Relaxed structures from a DFT study of the reaction MoO2Cl2* + Si* → MoO2Cl* + SiCl* on Mo(110) precovered with 16.9 Si per nm²

They can include metastable forms and reference structures, such as a clean host or a free molecule. Learned potentials proposed many of the starting structures, and made any amorphous part.

A slab (Mo64Si19), relaxed in rev-vdW-DF2 with the first 32 atoms held:
83
Lattice="10.9074 0 0 -3.6358 10.2836 0 0 0 27.5" pbc="T T F"
Mo 0 0 6
Mo 2.727 0 6
Mo 5.454 0 6
Mo 8.181 0 6
Mo -0.909 2.571 6
Mo 1.818 2.571 6
Mo 4.545 2.571 6
Mo 7.272 2.571 6
Mo -1.818 5.142 6
Mo 0.909 5.142 6
Mo 3.636 5.142 6
Mo 6.363 5.142 6
Mo -2.727 7.713 6
Mo 0 7.713 6
Mo 2.727 7.713 6
Mo 5.454 7.713 6
Mo 0.909 1.285 8.226
Mo 3.636 1.285 8.226
Mo 6.363 1.285 8.226
Mo 9.089 1.285 8.226
Mo 0 3.856 8.226
Mo 2.727 3.856 8.226
Mo 5.454 3.856 8.226
Mo 8.181 3.856 8.226
Mo -0.909 6.427 8.226
Mo 1.818 6.427 8.226
Mo 4.545 6.427 8.226
Mo 7.272 6.427 8.226
Mo -1.818 8.998 8.226
Mo 0.909 8.998 8.226
Mo 3.636 8.998 8.226
Mo 6.363 8.998 8.226
Mo 5.443 0.002 10.437
Mo -0.896 2.558 10.413
Mo 7.279 2.565 10.412
Mo 0.912 5.144 10.417
Mo 3.645 5.135 10.431
Mo 9.084 5.151 10.436
Mo 2.726 7.709 10.417
Mo 4.561 10.276 10.413
Mo 2.727 0 10.53
Mo 1.829 2.557 10.454
Mo 4.542 2.557 10.473
Mo 6.375 5.149 10.473
Mo -2.728 7.712 10.529
Mo -0.019 7.726 10.458
Mo 5.471 7.707 10.453
Mo -3.618 10.271 10.482
Mo 6.401 1.246 12.603
Mo 0.905 1.303 12.643
Mo 8.23 3.833 12.604
Mo 0.011 3.865 12.615
Mo 2.734 3.861 12.624
Mo -0.892 6.407 12.646
Mo 1.823 6.423 12.642
Mo 4.544 6.418 12.624
Mo 0.934 8.988 12.647
Mo 3.632 8.984 12.615
Mo 6.344 8.995 12.643
Mo 9.073 1.296 12.671
Mo 5.516 3.811 12.678
Mo 3.688 1.28 12.828
Mo 7.294 6.381 12.824
Mo -1.784 8.973 12.927
Si 5.321 0.176 14.702
Si 7.122 2.676 14.653
Si 1.263 3.071 14.745
Si 4.023 3.309 14.745
Si 8.877 5.209 14.702
Si 5.496 5.383 14.742
Si -0.164 7.827 14.709
Si 4.797 8.067 14.743
Si 7.781 0.244 14.76
Si 10.363 0.383 14.769
Si 9.635 2.865 14.759
Si 0.416 5.449 14.791
Si 2.992 5.6 14.763
Si 2.27 8.075 14.791
Si 2.019 0.696 14.857
Si 7.286 8.142 14.857
Si -1.778 8.966 16.076
Si 3.887 1.443 16.167
Si 7.203 6.133 16.172
